Relaxed crystal structures

CuAl5Te8 (P-42m), relaxed in HSE06+D3:
{"group": "P-42m", "cell": {"a": 5.82, "c": 11.842}, "sites": [["Cu", "1a", 0, 0, 0], ["Al", "1b", 0.5, 0.5, 0.5], ["Al", "4m", 0, 0.5, 0.2447], ["Te", "4n", 0.2298, 0.2298, 0.3849], ["Te", "4n", 0.265, 0.265, 0.8847]]}

Rb2Te5 (C2/m), relaxed in HSE06+D3:
{"group": "C2/m", "cell": {"a": 11.422, "b": 8.874, "c": 5.64, "beta": 117.23}, "sites": [["Rb", "4i", 0.3186, 0, 0.6452], ["Te", "2a", 0, 0, 0], ["Te", "8j", 0.0964, 0.2425, 0.7633]]}

BaAl2Te4 (P4/nbm), relaxed in HSE06+D3:
{"group": "P4/nbm", "origin": 2, "cell": {"a": 8.345, "c": 6.599}, "sites": [["Ba", "2a", 0.25, 0.25, 0], ["Al", "2c", 0.75, 0.25, 0], ["Al", "2d", 0.75, 0.25, 0.5], ["Te", "8m", 0.0785, 0.9215, 0.253]]}

Ba2SiTe4 (P21/m), relaxed in HSE06+D3:
{"group": "P2_1/m", "cell": {"a": 7.279, "b": 7.441, "c": 9.539, "beta": 109.19}, "sites": [["Ba", "2e", 0.2111, 0.25, 0.0467], ["Ba", "2e", 0.2853, 0.25, 0.5794], ["Si", "2e", 0.7947, 0.25, 0.211], ["Te", "2e", 0.5883, 0.25, 0.3727], ["Te", "2e", 0.63, 0.25, 0.9369], ["Te", "4f", 0.0173, 0.5104, 0.2755]]}

SrAl2Te4 (I422), relaxed in HSE06+D3:
{"group": "I422", "cell": {"a": 8.1, "c": 6.597}, "sites": [["Sr", "2a", 0, 0, 0], ["Al", "4c", 0, 0.5, 0], ["Te", "8j", 0.1763, 0.6763, 0.25]]}

MgIn2Te4 (I-4), relaxed in HSE06+D3:
{"group": "I-4", "cell": {"a": 6.157, "c": 12.295}, "sites": [["Mg", "2a", 0, 0, 0], ["In", "2b", 0, 0, 0.5], ["In", "2c", 0, 0.5, 0.25], ["Te", "8g", 0.2231, 0.2784, 0.6376]]}

BaIn2Te4 (Cccm), relaxed in HSE06+D3:
{"group": "Cccm", "cell": {"a": 7.059, "b": 11.809, "c": 11.878}, "sites": [["Ba", "4a", 0, 0, 0.25], ["In", "8l", 0.0017, 0.2599, 0], ["Te", "8k", 0.25, 0.25, 0.1829], ["Te", "8l", 0.238, 0.9322, 0]]}

BaAl2Te4 (Cccm), relaxed in HSE06+D3:
{"group": "Cccm", "cell": {"a": 6.618, "b": 11.815, "c": 11.82}, "sites": [["Ba", "4a", 0, 0, 0.25], ["Al", "8l", 0.0005, 0.254, 0], ["Te", "8k", 0.25, 0.25, 0.1712], ["Te", "8l", 0.2463, 0.9208, 0]]}

CdGa2Te4 (I-4), relaxed in HSE06+D3:
{"group": "I-4", "cell": {"a": 6.063, "c": 11.617}, "sites": [["Cd", "2a", 0, 0, 0], ["Ga", "2b", 0, 0, 0.5], ["Ga", "2c", 0, 0.5, 0.25], ["Te", "8g", 0.2195, 0.2529, 0.6402]]}
